Relaxed point defects in Fe5Ni3 (P4/mmm)

Each is one defect in a periodic cell, named by the atoms that it adds and removes. Nearby atoms may have rearranged, and its site needn't be the most stable one. Unless it was free, the lattice is the bulk crystal's, which may come from another functional.

One Fe vacancy (Fe59Ni36, net moment 191.5 μB), relaxed in r2SCAN:
95
Lattice="0 -7.5186 14.4855 5.0124 0 -14.4855 0 0 28.971" pbc="T T T"
Fe 3.743 -1.253 -5.503
Fe 5.011 -2.509 -3.548
Fe 2.497 -0.002 -3.548
Fe 5.003 -0.004 -3.543
Ni 3.761 -3.759 -1.773
Ni 3.758 -1.253 -1.773
Fe 2.506 -2.506 0.006
Fe 5.011 0 0.002
Ni 3.758 -6.265 1.782
Ni 3.757 -3.758 1.785
Ni 1.253 -1.256 1.786
Ni 3.761 -1.254 1.785
Fe 2.514 -5.02 3.558
Fe 2.503 -2.505 3.555
Fe 3.926 -6.265 5.477
Fe 3.781 -3.767 5.476
Fe 1.253 -3.709 5.463
Fe 3.737 -1.246 5.476
Fe 1.253 -1.09 5.487
Ni 2.511 -5.02 7.174
Ni 0.008 -2.491 7.21
Ni 2.498 -2.491 7.21
Fe 1.253 -6.265 8.97
Fe 3.725 -6.265 9.006
Fe 1.253 -3.779 8.973
Fe 3.743 -3.759 8.983
Fe 1.253 -1.276 9.017
Fe 3.776 -1.253 8.983
Fe 0.009 -5.01 10.937
Fe 2.497 -5.01 10.937
Fe 5.003 -5.009 10.942
Fe 2.508 -2.509 10.938
Fe 5.011 -2.503 10.938
Fe 2.516 -0.004 10.942
Ni 1.253 -6.265 12.709
Ni 3.756 -6.265 12.71
Ni 1.253 -3.759 12.713
Ni 3.758 -3.759 12.712
Ni 1.253 -1.254 12.71
Ni 3.761 -1.253 12.712
Fe 0.004 -7.516 14.492
Fe 2.503 -7.516 14.492
Fe 0.004 -5.014 14.492
Fe 2.503 -5.014 14.492
Fe 5.011 -5.013 14.488
Fe 0 -2.506 14.491
Fe 2.506 -2.506 14.491
Fe 2.507 0 14.488
Ni 1.253 -6.265 16.291
Ni 3.76 -6.265 16.267
Ni 1.253 -3.757 16.271
Ni 3.761 -3.758 16.271
Ni 3.757 -1.254 16.271
Ni 1.253 -1.25 16.272
Fe 0.006 -7.514 18.037
Fe 2.5 -7.514 18.037
Fe 5.005 -7.511 18.043
Fe 0.006 -5.017 18.037
Fe 2.5 -5.017 18.037
Fe 5.005 -5.02 18.043
Fe 0.003 -2.507 18.041
Fe 2.503 -2.507 18.041
Fe 1.253 -1.303 19.949
Fe 3.593 -6.265 19.963
Fe 1.253 -3.922 19.972
Fe 3.737 -3.767 19.961
Fe 3.781 -1.246 19.961
Ni 5.007 -7.511 21.66
Ni 5.007 -5.02 21.66
Ni 0.008 -2.521 21.696
Ni 2.498 -2.521 21.696
Ni 0.009 -7.506 21.764
Ni 2.497 -7.506 21.764
Ni 0.009 -5.025 21.764
Ni 2.497 -5.025 21.764
Fe 1.253 -6.265 23.514
Fe 3.794 -6.265 23.492
Fe 3.776 -3.759 23.468
Fe 1.253 -3.737 23.503
Fe 1.253 -1.233 23.458
Fe 2.516 -5.009 25.428
Fe 2.508 -2.503 25.423
Fe 0.009 -0.002 25.423
Ni 1.253 -6.265 27.192
Ni 3.762 -6.265 27.196
Ni 1.253 -3.759 27.195
Ni 1.253 -1.254 27.199
Fe 2.507 -5.013 28.973
Fe 0 -2.506 28.977
Ni 1.253 -6.265 30.751
Ni 1.253 -3.762 30.758
Fe 2.514 -7.511 32.529
Fe 0.003 -2.505 32.526
Fe 1.253 -6.265 34.41
Ni 2.511 -7.511 36.145

One Ni vacancy (Fe60Ni35, net moment 193.4 μB), relaxed in r2SCAN:
95
Lattice="0 -7.5186 14.4855 5.0124 0 -14.4855 0 0 28.971" pbc="T T T"
Fe 5.003 -0.004 -14.445
Fe 3.759 -1.249 -5.48
Fe 5.004 -0.001 -3.538
Ni 3.761 -3.762 -1.772
Ni 3.757 -1.251 -1.772
Fe 5.003 -5.009 0.04
Fe 2.506 -2.511 -0.003
Fe 2.516 -0.004 0.04
Ni 3.754 -6.265 1.772
Ni 3.758 -3.758 1.773
Ni 1.253 -1.252 1.766
Ni 3.76 -1.254 1.773
Fe 2.513 -5.004 3.545
Fe 2.507 -2.493 3.544
Fe 5.011 -2.519 3.544
Fe 5.005 -0.008 3.545
Fe 3.768 -6.265 5.463
Fe 1.253 -3.757 5.48
Fe 3.763 -3.763 5.478
Fe 1.253 -1.241 5.466
Fe 3.756 -1.25 5.478
Ni 2.508 -7.517 7.237
Ni 2.508 -5.014 7.237
Ni 0.001 -2.503 7.241
Ni 2.505 -2.503 7.241
Fe 1.253 -6.265 9.001
Fe 3.757 -6.265 9.007
Fe 1.253 -3.763 9.007
Fe 3.759 -3.763 9.005
Fe 1.253 -1.251 9.006
Fe 3.76 -1.249 9.005
Fe 5.004 -5.012 10.948
Fe 0 -2.516 10.948
Fe 2.506 -2.516 10.948
Fe 2.515 -0.001 10.948
Fe 2.495 -7.508 10.96
Fe 0.011 -5.023 10.96
Fe 2.495 -5.023 10.96
Ni 3.754 -6.265 12.729
Ni 1.253 -3.768 12.731
Ni 3.757 -3.762 12.713
Ni 1.253 -1.256 12.702
Ni 3.761 -1.251 12.713
Ni 1.253 -6.265 12.793
Fe 2.516 -5.009 14.526
Fe 0 -2.501 14.482
Fe 2.506 -2.501 14.482
Fe 0.01 -0.001 14.484
Fe 2.496 -0.001 14.484
Ni 3.764 -6.265 16.258
Ni 1.253 -3.76 16.252
Ni 3.76 -3.758 16.259
Ni 1.253 -1.254 16.269
Ni 3.758 -1.254 16.259
Fe 0.014 -7.504 17.972
Fe 2.492 -7.504 17.972
Fe 0.014 -5.027 17.972
Fe 2.492 -5.027 17.972
Fe 5.005 -5.004 18.031
Fe 2.507 -2.519 18.029
Fe 5.011 -2.493 18.029
Fe 2.513 -0.008 18.031
Fe 1.253 -6.265 19.904
Fe 3.75 -6.265 19.948
Fe 1.253 -3.771 19.952
Fe 3.756 -3.763 19.964
Fe 1.253 -1.255 19.965
Fe 3.763 -1.25 19.964
Ni 0.005 -7.513 21.718
Ni 2.501 -7.513 21.718
Ni 5.011 -7.517 21.723
Ni 0.005 -5.018 21.718
Ni 2.501 -5.018 21.718
Ni 5.011 -5.014 21.723
Ni 0.001 -2.509 21.727
Ni 2.505 -2.509 21.727
Fe 1.253 -6.265 23.495
Fe 3.761 -6.265 23.493
Fe 1.253 -3.762 23.491
Fe 3.76 -3.763 23.491
Fe 1.253 -1.249 23.492
Fe 2.515 -5.012 25.433
Fe 0 -2.497 25.434
Fe 2.506 -2.497 25.434
Ni 1.253 -6.265 27.187
Ni 3.764 -6.265 27.214
Ni 1.253 -3.757 27.188
Ni 1.253 -1.245 27.216
Fe 0.01 -5.011 28.969
Fe 2.496 -5.011 28.969
Fe 0 -2.511 28.968
Ni 1.253 -6.265 30.759
Ni 1.253 -3.758 30.755
Fe 1.253 -6.265 34.443
Fe 0.011 -7.508 39.931
